Relaxed point defects in InGa3Sb4 (P-43m)

Each is one defect in a periodic cell, named by the atoms that it adds and removes. Nearby atoms may have rearranged, and its site needn't be the most stable one. Unless it was free, the lattice is the bulk crystal's, which may come from another functional.

One interstitial H atom (Ga18HIn6Sb24, charge +1), loosely relaxed in r2SCAN+rVV10:
49
Lattice="-6.2108 -6.2108 6.2108 -6.2108 6.2108 6.2108 -6.2108 0 -12.4216" pbc="T T T"
Sb -10.809 -1.631 -7.818
Sb -7.822 1.553 -7.835
Ga -9.297 -3.135 -6.237
In -12.414 -0.044 -6.211
In -6.221 -0.017 -6.216
Ga -9.325 3.038 -6.24
Sb -10.85 -4.608 -4.647
Sb -14.021 -1.634 -4.609
Sb -7.821 -1.63 -4.614
Sb -10.815 1.562 -4.612
Sb -14.021 4.575 -4.606
Ga -12.442 -3.139 -3.093
Ga -15.524 -0.049 -3.101
Ga -9.314 -0.027 -3.108
Ga -3.081 -0.008 -3.104
Ga -12.452 3.029 -3.122
Ga -6.207 3.046 -3.089
Sb -10.816 -1.632 -1.617
Sb -4.568 -1.607 -1.599
Sb -14.033 1.548 -1.604
Sb -7.806 1.553 -1.6
Sb -10.878 4.507 -1.569
Sb -7.565 -4.376 -1.346
In -12.407 -0.022 -0.009
In -6.196 -0.033 0.004
Ga -9.295 3.051 -0.003
Ga -9.363 -3.036 0.092
Sb -10.815 -4.648 1.605
Sb -13.983 -1.696 1.551
Sb -10.794 1.556 1.605
Sb -4.6 1.575 1.599
Sb -7.829 4.565 1.614
Sb -7.793 -1.592 1.652
Ga -15.789 -0.306 2.844
Ga -12.341 3.148 3.039
Ga -6.194 -3.137 3.113
Ga -9.299 -0.006 3.148
Ga -3.109 -0.041 3.09
Ga -6.206 3.066 3.103
H -14.851 0.784 3.894
Sb -7.803 -4.624 4.603
Sb -10.802 -1.649 4.592
Sb -7.795 1.585 4.626
Sb -4.605 4.567 4.602
Ga -9.306 -3.139 6.214
Ga -9.298 3.077 6.214
In -6.227 6.162 6.185
In -12.346 -0.104 6.281
Sb -10.786 1.582 7.833

One interstitial H atom (Ga18HIn6Sb24, charge -1), relaxed in r2SCAN+rVV10:
49
Lattice="-6.2108 -6.2108 6.2108 -6.2108 6.2108 6.2108 -6.2108 0 -12.4216" pbc="T T T"
Sb -7.799 -1.569 -10.807
Ga -9.309 0.029 -9.312
Sb -7.796 1.616 -7.797
Sb -10.806 4.594 -7.821
Ga -9.324 -3.031 -6.22
In -12.394 0.012 -6.208
In -6.151 0.034 -6.201
Ga -9.289 3.127 -6.185
Sb -10.767 -4.605 -4.603
Sb -14.008 -1.578 -4.596
Sb -7.86 -1.486 -4.632
Sb -10.812 1.627 -4.588
Ga -12.415 -3.132 -3.136
Ga -15.521 0.021 -3.09
Ga -12.46 3.088 -3.096
Ga -6.226 3.086 -3.101
Ga -9.33 0.046 -3.049
Ga -3.136 -0.028 -2.979
Sb -4.717 -1.766 -1.775
Sb -10.817 -1.637 -1.625
Sb -14.027 1.605 -1.569
Sb -10.844 4.551 -1.576
Sb -7.866 -4.654 -1.487
Sb -7.781 1.602 -1.542
In -6.074 -0.068 -0.07
In -18.589 0.009 0.008
In -12.366 -0.009 0
Ga -9.27 3.136 0.04
Ga -9.32 -3.062 0.05
H -13.935 1.576 1.546
Sb -14.01 -1.576 1.63
Sb -7.775 -1.547 1.596
Sb -10.732 1.578 1.602
Sb -4.595 1.615 1.591
Sb -7.798 4.661 1.647
Sb -10.774 -4.6 1.654
Ga -13.031 2.51 2.517
Ga -6.222 -3.105 3.077
Ga -6.219 3.09 3.099
Ga -15.55 -0.027 3.185
Ga -9.269 0.007 3.153
Sb -7.785 -4.593 4.628
Sb -10.806 -1.611 4.601
Sb -4.629 -1.587 4.564
Sb -7.809 1.641 4.661
Ga -9.292 -3.086 6.22
In -12.358 0 6.245
Ga -9.348 3.241 6.173
Sb -10.764 1.649 7.806

One interstitial H atom (Ga18HIn6Sb24, atomic moments summing to 0.5 μB), loosely relaxed in r2SCAN+rVV10:
49
Lattice="-6.2108 -6.2108 6.2108 -6.2108 6.2108 6.2108 -6.2108 0 -12.4216" pbc="T T T"
Sb -7.813 1.538 -7.853
Sb -10.801 -1.631 -7.816
Ga -9.332 3.021 -6.271
Ga -9.321 -3.157 -6.215
In -6.21 -0.042 -6.237
Sb -10.827 -4.664 -4.626
Sb -7.826 -1.624 -4.622
Sb -10.828 1.561 -4.622
Ga -6.124 -3.026 -3.157
Ga -12.423 -3.162 -3.119
Ga -15.523 -0.064 -3.082
Ga -9.32 -0.024 -3.113
Ga -3.052 0.022 -3.113
Ga -12.481 3.011 -3.122
Ga -6.219 3.045 -3.121
Sb -10.83 -1.624 -1.623
Sb -4.541 -1.57 -1.62
Sb -14.046 1.529 -1.585
Sb -7.815 1.564 -1.604
Sb -10.892 4.48 -1.609
Sb -7.464 -4.233 -1.25
In -12.425 -0.045 0.017
In -6.211 -0.044 -0.009
Ga -9.332 3.05 -0.008
Ga -9.369 -3.025 0.083
Sb -14.031 -1.724 1.535
Sb -10.815 -4.652 1.589
Sb -10.814 1.562 1.618
Sb -4.612 1.568 1.591
Sb -7.836 4.57 1.59
Sb -7.819 -1.572 1.659
Ga -15.666 -0.252 2.969
Ga -6.186 -3.12 3.095
Ga -3.105 -0.044 3.08
Ga -6.23 3.06 3.089
Ga -9.305 0.013 3.159
H -14.729 0.675 3.909
Sb -7.787 -4.599 4.596
Sb -10.825 -1.643 4.581
Sb -7.809 1.593 4.644
Sb -4.629 4.556 4.594
Ga -9.324 -3.135 6.202
In -6.212 -0.054 6.209
Ga -9.327 3.081 6.217
In -6.227 6.173 6.189
In -12.362 -0.075 6.264
Sb -7.817 -1.646 7.815
Sb -10.78 1.56 7.849
Sb -7.821 4.57 7.803
